Relaxed structures from a DFT study of one Zn atom on free-standing pristine monolayer 1H-NbS2

They can include metastable forms and reference structures, such as a clean host or a free molecule. Learned potentials proposed many of the starting structures, and made any amorphous part.

A slab (Nb16S32Zn), relaxed in rev-vdW-DF2:
49
Lattice="13.3287 0 0 -6.6643 11.543 0 0 0 17" pbc="T T F"
S 5.008 0.973 6.336
S 11.649 0.971 6.33
S 1.667 6.734 6.334
S 8.325 6.719 6.336
S 1.66 1.01 6.399
S 8.325 0.975 6.388
S 6.665 3.848 6.379
S 9.983 3.847 6.387
S 0.007 3.853 6.364
S 3.321 3.856 6.373
S -1.662 6.737 6.377
S 4.985 6.739 6.373
S -3.3 9.601 6.395
S -0.001 9.615 6.376
S 3.332 9.612 6.364
S 6.619 9.6 6.399
Nb -5.001 10.582 7.816
Nb -0.077 1.936 7.927
Nb 3.4 1.934 7.925
Nb 6.638 1.918 7.941
Nb 10.035 1.902 7.943
Nb -1.657 4.789 7.93
Nb 1.66 4.845 7.932
Nb 5.003 4.806 7.932
Nb 8.322 4.834 7.941
Nb -3.361 7.633 7.922
Nb 6.69 7.631 7.924
Nb 0.042 7.672 7.93
Nb 3.299 7.684 7.932
Nb -1.627 10.637 7.923
Nb 1.688 10.583 7.929
Nb 4.95 10.643 7.926
S 1.662 1.011 9.481
S 5.005 0.97 9.532
S 8.325 0.971 9.489
S 11.653 0.968 9.542
S -0.001 3.848 9.498
S 6.663 3.849 9.498
S 9.986 3.848 9.49
S 3.328 3.851 9.489
S -1.671 6.733 9.482
S 1.665 6.735 9.533
S 4.994 6.735 9.489
S 8.327 6.724 9.531
S -3.296 9.598 9.481
S -0.002 9.624 9.482
S 3.332 9.622 9.498
S 6.62 9.598 9.481
Zn -5.005 10.584 10.67

A slab (Nb16S32Zn), relaxed in rev-vdW-DF2:
49
Lattice="13.3287 0 0 -6.6643 11.543 0 0 0 17" pbc="T T F"
S 8.298 0.984 6.323
S 3.299 3.876 6.326
S 6.627 3.875 6.347
S 9.965 3.866 6.324
S -1.702 6.75 6.323
S 1.625 6.762 6.342
S 4.96 6.755 6.316
S 8.288 6.752 6.348
S -0.026 9.634 6.321
S 3.287 9.64 6.342
S 6.623 9.633 6.326
S 1.615 0.991 6.371
S 4.975 1.003 6.399
S 11.619 0.988 6.353
S -0.045 3.872 6.352
S -3.38 9.619 6.398
Nb -0.052 1.954 7.92
Nb 3.276 1.988 7.886
Nb 6.702 1.966 7.917
Nb 9.939 1.967 7.905
Nb -1.732 4.838 7.905
Nb 1.643 4.821 7.9
Nb 4.962 4.846 7.899
Nb 8.325 4.812 7.905
Nb -3.349 7.643 7.917
Nb -0.057 7.712 7.897
Nb 3.324 7.7 7.898
Nb 6.614 7.708 7.899
Nb -5.082 10.597 7.886
Nb -1.656 10.574 7.876
Nb 1.623 10.621 7.897
Nb 4.977 10.594 7.9
S 1.6 1 9.519
S 4.992 1.004 9.484
S 8.316 0.979 9.488
S 11.602 0.985 9.462
S -0.05 3.888 9.462
S 3.3 3.871 9.473
S 6.632 3.888 9.466
S 9.964 3.866 9.488
S -1.688 6.738 9.488
S 8.279 6.741 9.466
S 1.624 6.762 9.454
S 4.962 6.754 9.482
S -3.372 9.604 9.485
S -0.034 9.639 9.469
S 3.286 9.641 9.455
S 6.628 9.635 9.473
Zn 3.316 0.01 10.683

A slab (Nb16S32Zn), relaxed in rev-vdW-DF2:
49
Lattice="13.3287 0 0 -6.6643 11.543 0 0 0 17" pbc="T T F"
S 1.676 0.974 6.335
S 8.316 0.971 6.329
S -1.666 6.733 6.334
S 4.993 6.719 6.335
S 4.993 0.976 6.386
S 11.656 1.011 6.399
S 3.333 3.847 6.379
S 6.65 3.846 6.386
S -0.011 3.856 6.373
S 10.002 3.853 6.364
S 1.653 6.739 6.372
S 8.334 6.736 6.375
S -3.333 9.615 6.375
S -0.002 9.612 6.364
S 3.287 9.601 6.399
S 6.697 9.6 6.394
Nb 4.997 10.582 7.815
Nb 0.069 1.932 7.924
Nb 3.306 1.918 7.941
Nb 6.701 1.903 7.942
Nb 9.919 1.935 7.926
Nb -1.672 4.844 7.931
Nb 1.673 4.806 7.93
Nb 4.991 4.836 7.941
Nb 8.338 4.79 7.928
Nb 3.359 7.631 7.924
Nb 6.635 7.633 7.922
Nb -3.292 7.672 7.929
Nb -0.032 7.683 7.931
Nb -4.959 10.638 7.922
Nb -1.646 10.585 7.928
Nb 1.618 10.644 7.925
S 1.673 0.97 9.531
S 4.994 0.971 9.489
S 8.32 0.968 9.54
S 11.659 1.011 9.481
S 3.331 3.849 9.498
S 6.654 3.848 9.489
S 9.995 3.848 9.496
S -0.003 3.851 9.488
S -1.668 6.735 9.531
S 1.662 6.736 9.488
S 4.995 6.724 9.531
S 8.326 6.733 9.481
S -3.333 9.624 9.481
S -0.001 9.621 9.495
S 3.288 9.598 9.48
S 6.701 9.598 9.48
Zn 4.992 10.584 10.671

A slab (Nb16S32Zn), relaxed in rev-vdW-DF2:
49
Lattice="13.3287 0 0 -6.6643 11.543 0 0 0 17" pbc="T T F"
S 8.329 0.959 6.321
S 9.999 3.85 6.324
S -0.015 3.861 6.331
S 3.329 3.853 6.34
S 6.657 3.851 6.342
S -1.661 6.73 6.315
S 1.657 6.74 6.349
S 4.992 6.733 6.337
S -3.331 9.618 6.342
S 0.006 9.616 6.318
S 3.313 9.624 6.331
S 1.679 0.968 6.382
S 4.997 0.966 6.36
S 11.635 0.98 6.404
S 8.327 6.733 6.36
S 6.667 9.604 6.385
Nb 6.708 1.928 7.905
Nb 0.016 1.968 7.883
Nb 3.362 1.951 7.921
Nb 9.915 1.969 7.918
Nb -1.687 4.827 7.901
Nb 1.664 4.798 7.901
Nb 5.009 4.806 7.905
Nb 8.346 4.771 7.905
Nb -3.294 7.679 7.902
Nb -0.03 7.709 7.901
Nb 3.344 7.701 7.9
Nb 6.654 7.651 7.92
Nb 4.967 10.548 7.881
Nb -4.965 10.565 7.89
Nb -1.635 10.557 7.902
Nb 1.644 10.595 7.9
S 1.694 0.982 9.511
S 5.014 0.962 9.457
S 8.315 0.955 9.495
S 11.627 0.983 9.48
S -0.011 3.853 9.468
S 3.336 3.872 9.475
S 6.658 3.851 9.472
S 9.995 3.864 9.492
S -1.663 6.727 9.489
S 1.658 6.739 9.453
S 4.979 6.717 9.478
S 8.338 6.72 9.457
S -3.333 9.619 9.465
S 0.008 9.618 9.485
S 3.323 9.626 9.466
S 6.662 9.585 9.506
Zn 13.307 0.01 10.685

A slab (Nb16S32Zn), relaxed in rev-vdW-DF2:
49
Lattice="13.3287 0 0 -6.6643 11.543 0 0 0 17" pbc="T T F"
Zn -5.026 10.597 6.33
S 1.641 1.023 7.519
S 4.983 0.981 7.472
S 8.303 0.983 7.512
S 11.633 0.979 7.46
S -0.023 3.86 7.501
S 3.307 3.864 7.51
S 6.64 3.862 7.501
S 9.965 3.861 7.512
S -1.692 6.745 7.52
S 1.644 6.746 7.468
S 4.972 6.747 7.51
S 8.306 6.736 7.472
S -3.318 9.611 7.52
S -0.023 9.636 7.52
S 3.311 9.633 7.501
S 6.599 9.611 7.519
Nb -0.098 1.949 9.074
Nb 3.376 1.948 9.076
Nb 6.618 1.933 9.059
Nb 10.014 1.914 9.058
Nb -1.676 4.799 9.072
Nb 4.982 4.819 9.069
Nb 8.3 4.845 9.06
Nb 1.638 4.855 9.068
Nb -3.381 7.647 9.079
Nb 6.666 7.645 9.076
Nb 0.021 7.683 9.071
Nb 3.279 7.697 9.068
Nb -1.649 10.647 9.079
Nb 1.67 10.594 9.071
Nb 4.928 10.653 9.074
Nb -5.023 10.595 9.186
S 1.638 1.022 10.603
S 8.303 0.987 10.613
S -0.014 3.865 10.638
S 3.3 3.869 10.628
S 6.642 3.861 10.623
S 9.961 3.859 10.613
S -1.684 6.748 10.625
S 4.964 6.75 10.628
S -3.322 9.613 10.609
S -0.022 9.627 10.625
S 3.31 9.623 10.638
S 6.598 9.613 10.603
S 4.986 0.986 10.662
S 11.628 0.982 10.67
S 1.646 6.745 10.666
S 8.304 6.731 10.662
